Relaxed crystal structures

CaLu2Po4 (P2/m), relaxed in r2SCAN+rVV10:
{"group": "P2/m", "cell": {"a": 7.546, "b": 4.406, "c": 7.781, "beta": 107.86}, "sites": [["Ca", "1a", 0, 0, 0], ["Lu", "1f", 0, 0.5, 0.5], ["Lu", "1g", 0.5, 0, 0.5], ["Po", "2m", 0.2502, 0, 0.7411], ["Po", "2n", 0.2643, 0.5, 0.2541]]}

CaLu2Po4 (Imma), relaxed in r2SCAN+rVV10:
{"group": "Imma", "cell": {"a": 8.864, "b": 8.948, "c": 12.373}, "sites": [["Ca", "4b", 0, 0, 0.5], ["Lu", "4a", 0, 0, 0], ["Lu", "4d", 0.25, 0.25, 0.75], ["Po", "8h", 0, 0.9969, 0.246], ["Po", "8i", 0.242, 0.25, 0.0057]]}

Lu2MgPo4 (P2/m), relaxed in r2SCAN+rVV10:
{"group": "P2/m", "cell": {"a": 7.441, "b": 4.353, "c": 7.459, "beta": 107.62}, "sites": [["Mg", "1a", 0, 0, 0], ["Lu", "1f", 0, 0.5, 0.5], ["Lu", "1g", 0.5, 0, 0.5], ["Po", "2m", 0.2492, 0, 0.7559], ["Po", "2n", 0.2589, 0.5, 0.2382]]}

SrLu2Po4 (P2/m), relaxed in r2SCAN+rVV10:
{"group": "P2/m", "cell": {"a": 7.582, "b": 4.456, "c": 8.119, "beta": 107.54}, "sites": [["Sr", "1a", 0, 0, 0], ["Lu", "1f", 0, 0.5, 0.5], ["Lu", "1g", 0.5, 0, 0.5], ["Po", "2m", 0.2475, 0, 0.7285], ["Po", "2n", 0.2684, 0.5, 0.2679]]}

CaLa2Te4 (I-42d), relaxed in r2SCAN+rVV10:
{"group": "I-42d", "cell": {"a": 9.597, "c": 9.737}, "sites": [["Ca", "4a", 0, 0, 0], ["La", "8d", 0.6261, 0.25, 0.125], ["Te", "16e", 0.9262, 0.1798, 0.3021]]}

CaLu2Po4 (Cmmm), relaxed in r2SCAN+rVV10:
{"group": "Cmmm", "cell": {"a": 12.043, "b": 8.875, "c": 4.442}, "sites": [["Ca", "2a", 0, 0, 0], ["Lu", "4f", 0.25, 0.25, 0.5], ["Po", "4g", 0.2698, 0, 0], ["Po", "4j", 0, 0.2592, 0.5]]}

SrSc2Te4 (P2/m), relaxed in r2SCAN+rVV10:
{"group": "P2/m", "cell": {"a": 7.194, "b": 4.26, "c": 7.946, "beta": 107.32}, "sites": [["Sr", "1a", 0, 0, 0], ["Sc", "1f", 0, 0.5, 0.5], ["Sc", "1g", 0.5, 0, 0.5], ["Te", "2m", 0.2427, 0, 0.716], ["Te", "2n", 0.2687, 0.5, 0.28]]}

SrSc2Te4 (P2/c), relaxed in r2SCAN+rVV10:
{"group": "P2/c", "cell": {"a": 7.999, "b": 8.381, "c": 7.315, "beta": 107.48}, "sites": [["Sr", "2e", 0, 0.1457, 0.25], ["Sc", "2f", 0.5, 0.376, 0.25], ["Sc", "2f", 0.5, 0.8683, 0.25], ["Te", "4g", 0.719, 0.1227, 0.4918], ["Te", "4g", 0.7143, 0.6188, 0.4852]]}

SrSc2Po4 (P2/c), relaxed in r2SCAN+rVV10:
{"group": "P2/c", "cell": {"a": 8.145, "b": 8.592, "c": 7.5, "beta": 107.64}, "sites": [["Sr", "2e", 0, 0.1418, 0.25], ["Sc", "2f", 0.5, 0.3771, 0.25], ["Sc", "2f", 0.5, 0.868, 0.25], ["Po", "4g", 0.7215, 0.1251, 0.4938], ["Po", "4g", 0.7202, 0.6173, 0.4863]]}
